Relaxed structures from a DFT study of a vacancy of As in AlAs (F-43m)

They can include metastable forms, forms that only their symmetry keeps from distorting, and reference structures, such as a clean host or a free molecule. Many lattices were held, and may come from another functional. Learned potentials proposed many of the starting structures, and made any amorphous part.

A supercell with the defect (108 Al and 107 As atoms, charge -1), relaxed in r2SCAN:
215
Lattice="0 0 17.0359 0 17.0361 0 -17.0361 0 0" pbc="T T T"
Al -17.021 0.026 0.026
Al -5.673 0 0.001
Al -2.812 2.845 0.008
Al -14.208 2.853 0.021
Al -17.025 5.69 0.017
Al -11.384 5.68 0.018
Al -14.208 8.507 0.017
Al -2.812 8.516 0.018
Al -17.023 11.344 0.022
Al -11.384 11.352 0.01
Al -14.212 14.17 0.026
Al -8.523 14.196 0.001
As -9.948 1.415 1.415
As -4.24 1.416 1.415
As -7.085 4.251 1.398
As -1.41 4.275 1.442
As -9.94 7.096 1.418
As -4.258 7.101 1.418
As -12.79 9.922 1.443
As -7.112 9.946 1.398
As -9.954 12.78 1.417
As -4.248 12.781 1.417
As -12.8 15.62 1.426
As -7.099 15.616 1.417
As -1.398 15.613 1.425
As -15.638 1.486 1.486
As -12.807 4.272 1.458
As -15.617 7.099 1.455
As -1.388 9.922 1.454
As -15.593 12.712 1.486
Al -2.812 0.009 2.844
Al -11.365 2.839 2.839
Al -5.676 2.83 2.831
Al -8.5 5.673 2.818
Al -5.696 8.523 2.819
Al -8.52 11.366 2.832
Al -2.829 11.356 2.84
Al -11.385 14.187 2.844
Al -5.668 14.203 2.838
Al -8.529 17.029 2.838
Al -14.208 0.021 2.853
Al -14.22 5.687 2.923
Al -2.845 5.683 2.853
Al -17.013 8.51 2.925
Al -11.355 8.513 2.857
Al -17.024 14.175 2.852
Al -17.016 2.967 2.967
Al -14.219 11.228 2.968
As -9.888 4.229 4.229
As -7.099 7.099 4.249
As -4.307 9.966 4.23
As -7.086 1.398 4.251
As -1.41 1.442 4.275
As -12.806 1.458 4.272
As -4.274 4.255 4.255
As -12.734 7.079 4.284
As -1.467 7.115 4.279
As -9.924 9.94 4.256
As -1.388 12.739 4.273
As -12.788 12.753 4.274
As -7.111 12.798 4.253
As -15.616 15.616 4.268
As -9.966 15.621 4.258
As -4.232 15.609 4.259
As -15.705 4.485 4.483
As -15.526 9.71 4.487
Al -11.296 5.643 5.645
Al -2.899 8.552 5.645
Al -17.024 0.017 5.69
Al -11.384 0.017 5.68
Al -8.5 2.818 5.674
Al -14.22 2.924 5.688
Al -2.842 2.857 5.683
Al -5.685 5.679 5.68
Al -8.511 8.517 5.68
Al -17.012 11.271 5.687
Al -11.355 11.339 5.683
Al -5.696 11.377 5.674
Al -14.208 14.179 5.69
Al -8.535 14.208 5.679
Al -2.811 14.179 5.679
Al -5.662 17.024 5.678
Al -0.105 6.092 6.081
Al -14.092 8.103 6.094
As -9.938 1.416 7.096
As -4.256 1.42 7.101
As -15.617 1.455 7.099
As -7.099 4.249 7.099
As -12.729 4.279 7.081
As -1.461 4.287 7.115
As -9.923 7.098 7.099
As -4.275 7.099 7.098
As -12.732 9.912 7.119
As -7.099 9.947 7.1
As -1.466 9.919 7.082
As -15.617 12.739 7.099
As -9.941 12.777 7.101
As -4.258 12.779 7.092
As -12.792 15.617 7.098
As -7.099 15.617 7.1
As -1.406 15.617 7.098
Al -14.085 6.082 8.115
Al -0.104 8.117 8.105
Al -14.207 0.017 8.507
Al -2.812 0.018 8.516
Al -5.696 2.819 8.523
Al -17.012 2.925 8.509
Al -11.351 2.853 8.514
Al -8.512 5.679 8.518
Al -5.685 8.517 8.518
Al -14.219 11.273 8.51
Al -2.846 11.344 8.514
Al -8.5 11.378 8.523
Al -17.025 14.179 8.507
Al -11.385 14.179 8.518
Al -5.661 14.21 8.517
Al -8.534 17.024 8.519
Al -2.898 5.645 8.552
Al -11.296 8.551 8.554
As -15.528 4.484 9.713
As -15.702 9.712 9.711
As -12.788 1.442 9.923
As -7.112 1.398 9.946
As -1.387 1.456 9.921
As -9.923 4.255 9.941
As -12.727 7.117 9.918
As -7.099 7.1 9.946
As -1.46 7.084 9.91
As -4.274 9.942 9.942
As -12.81 12.74 9.924
As -7.086 12.801 9.944
As -1.409 12.753 9.922
As -15.617 15.617 9.928
As -9.964 15.61 9.938
As -4.229 15.624 9.937
As -4.306 4.231 9.966
As -9.888 9.966 9.965
Al -14.217 2.966 11.23
Al -17.015 11.23 11.229
Al -17.023 0.022 11.344
Al -17.012 5.688 11.271
Al -11.351 5.683 11.344
Al -14.218 8.51 11.273
Al -2.843 8.514 11.34
Al -14.209 14.177 11.344
Al -11.384 0.008 11.353
Al -8.52 2.832 11.366
Al -2.829 2.84 11.356
Al -5.696 5.674 11.377
Al -8.5 8.522 11.378
Al -11.366 11.356 11.356
Al -5.677 11.366 11.366
Al -8.529 14.202 11.36
Al -2.812 14.189 11.353
Al -5.667 17.031 11.359
As -15.594 1.486 12.712
As -1.388 4.274 12.738
As -15.617 7.099 12.739
As -12.809 9.925 12.74
As -15.64 12.711 12.71
As -9.953 1.417 12.781
As -4.248 1.418 12.78
As -12.787 4.273 12.755
As -7.11 4.253 12.798
As -9.939 7.101 12.78
As -4.257 7.093 12.777
As -7.087 9.945 12.801
As -1.408 9.922 12.752
As -9.951 12.781 12.781
As -4.242 12.782 12.781
As -12.798 15.611 12.771
As -7.098 15.617 12.778
As -1.397 15.624 12.769
Al -14.212 0.025 14.171
Al -8.523 0 14.196
Al -11.384 2.843 14.189
Al -5.668 2.838 14.202
Al -17.024 2.853 14.175
Al -14.208 5.69 14.179
Al -8.533 5.678 14.21
Al -2.811 5.679 14.179
Al -17.025 8.507 14.18
Al -11.384 8.517 14.18
Al -5.661 8.518 14.209
Al -14.209 11.344 14.176
Al -8.53 11.36 14.203
Al -2.811 11.353 14.188
Al -17.021 14.171 14.171
Al -11.373 14.199 14.2
Al -5.673 14.197 14.197
Al -2.823 17.034 14.198
As -12.8 1.425 15.621
As -7.098 1.417 15.617
As -1.398 1.426 15.612
As -15.617 4.269 15.616
As -9.965 4.259 15.623
As -4.232 4.259 15.608
As -12.792 7.099 15.616
As -7.099 7.099 15.617
As -1.406 7.099 15.616
As -15.617 9.929 15.617
As -9.964 9.938 15.611
As -4.229 9.937 15.623
As -12.798 12.771 15.611
As -7.098 12.778 15.616
As -1.397 12.77 15.622
As -15.616 15.617 15.618
As -9.945 15.618 15.618
As -4.25 15.617 15.616
Al -8.528 2.837 17.03
Al -5.662 5.679 17.023
Al -8.534 8.519 17.025
Al -5.667 11.358 17.031
Al -2.823 14.198 17.034
Al -11.374 17.033 17.034
